Relaxed structures from a DFT study of a free-standing (011) film of 4 cation layers cut from polar orthorhombic (Pca21) HfO2; polar axis c, with 3 H2O taken up on each face and 1 × (H⁺ taken off on the positive face and H⁺ added on the negative face) per 37 Å² cell

They can include metastable forms, forms that only their symmetry keeps from distorting, and reference structures, such as a clean host or a free molecule. Many lattices were held, and may come from another functional. Learned potentials proposed many of the starting structures, and made any amorphous part.

A film (12 H, 8 Hf and 22 O atoms), relaxed in r2SCAN+rVV10:
42
Lattice="5.2247 0 0 0 7.1084 0 0 0 24.5" pbc="T T F"
H 5.158 3.424 7.017
H 4.402 5.505 7.749
H 1.335 5.843 7.73
O 0.024 4.011 7.771
O 4.166 6.421 8.041
H 3.15 6.571 8.068
O 1.634 6.648 8.178
H 2.806 4.414 9.007
O 4.051 1.647 9.405
Hf 0.223 0.118 9.582
O 1.375 1.878 9.633
Hf 5.224 3.337 9.716
O 3.24 4.274 9.855
O 0.689 5.171 10.27
Hf 2.827 1.706 11.125
O 3.913 6.871 11.094
O 1.323 0.154 11.462
Hf 2.37 5.353 11.464
O 4.536 2.795 11.639
O 1.88 3.344 12.017
O 3.865 5.168 12.995
Hf 5.007 7.021 12.957
O 3.269 1.007 13.199
Hf 0.159 3.523 13.332
O 1.228 5.434 13.305
O 0.656 1.524 13.833
O 3.88 3.299 14.702
Hf 2.786 5.084 14.793
Hf 2.466 1.765 14.865
O 1.421 3.573 15.105
O 4.497 6.424 15.067
H 0.9 6.699 15.469
O 1.866 6.862 15.54
H 4.307 0.006 15.74
H 0.426 3.468 16.525
O 3.499 1.431 16.635
O 3.163 4.864 16.985
H 3.095 0.781 17.219
H 4.639 2.546 17.229
H 3.996 4.289 17.199
O 5.18 3.365 17.383
H 2.428 4.483 17.483

A film (12 H, 8 Hf and 22 O atoms), relaxed in r2SCAN+rVV10:
42
Lattice="5.2247 0 0 0 7.1084 0 0 0 24.3" pbc="T T F"
H 0.267 3.371 6.99
H 4.432 5.614 7.495
H 1.277 5.62 7.589
O 0.271 4.008 7.709
O 1.51 6.56 7.772
H 2.527 6.6 7.8
O 4.056 6.349 8.011
H 3.46 5.02 8.978
O 4.075 1.71 9.271
Hf 0.141 0.113 9.373
O 1.398 1.783 9.388
Hf 0.123 3.345 9.662
O 3.372 4.379 9.723
O 0.732 5.262 10.045
Hf 2.811 1.689 10.921
O 3.904 6.895 10.923
O 1.304 0.175 11.312
Hf 2.369 5.378 11.269
O 4.471 2.784 11.524
O 1.746 3.36 11.628
O 3.852 5.171 12.826
Hf 5.006 7.03 12.784
O 3.256 1.003 13.045
O 1.223 5.412 13.129
Hf 0.135 3.524 13.173
O 0.657 1.533 13.667
O 3.868 3.303 14.534
Hf 2.776 5.095 14.619
Hf 2.461 1.754 14.708
O 1.422 3.57 14.924
O 4.495 6.423 14.902
H 0.885 6.693 15.306
O 1.852 6.859 15.38
H 4.304 0.003 15.577
H 0.422 3.473 16.343
O 3.503 1.423 16.475
O 3.15 4.862 16.816
H 3.985 4.293 17.026
H 3.105 0.777 17.067
H 4.644 2.549 17.058
O 5.183 3.37 17.204
H 2.418 4.472 17.31

A film (12 H, 8 Hf and 22 O atoms), relaxed in r2SCAN+rVV10:
42
Lattice="5.2247 0 0 0 7.1084 0 0 0 24.5" pbc="T T F"
H 5 3.331 6.977
O 5.179 3.873 7.746
H 4.719 5.402 7.725
O 4.428 6.327 7.995
H 3.427 6.358 8.098
H 2.322 0.599 8.389
O 1.947 6.822 8.517
H 2.761 4.497 9.039
O 4.031 1.604 9.438
Hf 0.252 0.103 9.656
O 1.349 1.928 9.732
Hf 5.172 3.349 9.711
O 3.225 4.309 9.863
O 0.703 5.156 10.271
Hf 2.825 1.699 11.193
O 3.937 6.865 11.162
O 1.332 0.138 11.529
Hf 2.378 5.347 11.501
O 4.528 2.814 11.656
O 1.901 3.347 12.089
O 3.859 5.166 13.044
Hf 5.01 7.011 13.02
O 3.275 1.014 13.249
O 1.219 5.425 13.348
Hf 0.156 3.518 13.366
O 0.656 1.526 13.873
O 3.88 3.298 14.748
Hf 2.779 5.078 14.837
Hf 2.463 1.77 14.913
O 4.492 6.419 15.122
O 1.415 3.571 15.152
H 0.897 6.699 15.522
O 1.863 6.863 15.579
H 4.297 0.001 15.793
H 0.417 3.47 16.567
O 3.491 1.432 16.684
O 3.15 4.859 17.031
H 3.987 4.29 17.245
H 3.085 0.782 17.268
H 4.635 2.549 17.278
O 5.175 3.368 17.427
H 2.417 4.467 17.523
